Relaxed point defects in K4MgTe3O12 (R-3m)

Each is one defect in a periodic cell, named by the atoms that it adds and removes. Nearby atoms may have rearranged, and its site needn't be the most stable one. Unless it was free, the lattice is the bulk crystal's, which may come from another functional.

One K vacancy (K15Mg4O48Te12, net moment 1 μB), relaxed in r2SCAN:
79
Lattice="-7.4372 -4.2939 6.0248 0 8.5878 6.0248 -14.8745 8.5878 6.0248" pbc="T T T"
Mg 0 0 0
O -1.51 0.872 1.207
O -3.719 0.477 2.645
O -5.148 2.972 2.644
O -2.273 2.982 2.645
K -3.719 -2.147 3.012
Te -5.588 1.092 3.012
Te -3.739 4.294 3.012
K 0 4.294 3.012
O -5.24 1.27 4.83
O -3.72 3.902 4.83
K -7.437 2.318 5.911
K -9.148 5.282 5.911
K -5.726 5.282 5.911
K -9.301 -1.067 6.025
K -5.574 -1.067 6.025
Mg -11.156 2.147 6.025
Mg -3.719 2.147 6.025
K -13.011 5.36 6.025
K -1.863 5.36 6.025
K -11.148 8.588 6.025
Mg -7.437 8.588 6.025
K -3.727 8.588 6.025
O -11.157 0.391 7.219
O -12.677 3.024 7.219
O -9.651 3.016 7.216
O -5.224 3.016 7.216
O -14.874 6.844 7.232
O -7.437 6.85 7.216
O -13.364 9.46 7.232
O -8.957 9.467 7.219
O -5.918 9.467 7.219
O -7.437 2.629 8.639
O -8.879 5.126 8.639
O -5.995 5.126 8.639
O -14.874 2.643 8.669
O -16.321 5.128 8.669
O -13.428 5.128 8.669
O -11.155 9.065 8.669
O -12.602 11.57 8.669
O -9.726 11.56 8.669
Te -16.723 3.202 9.037
Te -13.026 3.202 9.037
Te -9.301 3.218 9.028
Te -5.574 3.218 9.028
Te -14.874 6.436 9.047
K -11.156 6.441 9.037
Te -7.437 6.446 9.028
Te -16.738 9.664 9.047
Te -13.011 9.664 9.047
Te -9.286 9.679 9.037
Te -11.135 12.882 9.037
O -12.585 1.322 9.405
O -9.71 1.312 9.405
O -11.156 3.817 9.405
O -16.317 7.755 9.435
O -13.432 7.755 9.435
O -8.884 7.753 9.405
O -5.991 7.753 9.405
O -7.437 10.239 9.405
O -14.874 10.253 9.435
O -8.947 3.422 10.842
O -7.437 6.038 10.842
O -16.394 3.415 10.855
O -13.355 3.415 10.855
O -14.874 6.032 10.859
O -17.088 9.866 10.859
O -12.661 9.866 10.859
O -9.635 9.858 10.855
O -11.155 12.49 10.855
K -16.585 7.6 12.164
K -13.164 7.6 12.164
K -14.874 10.563 12.164
O -18.592 8.979 13.244
O -17.072 11.611 13.244
O -20.039 9.899 15.43
O -17.163 9.909 15.43
O -18.592 12.405 15.43
O -20.802 12.01 16.867
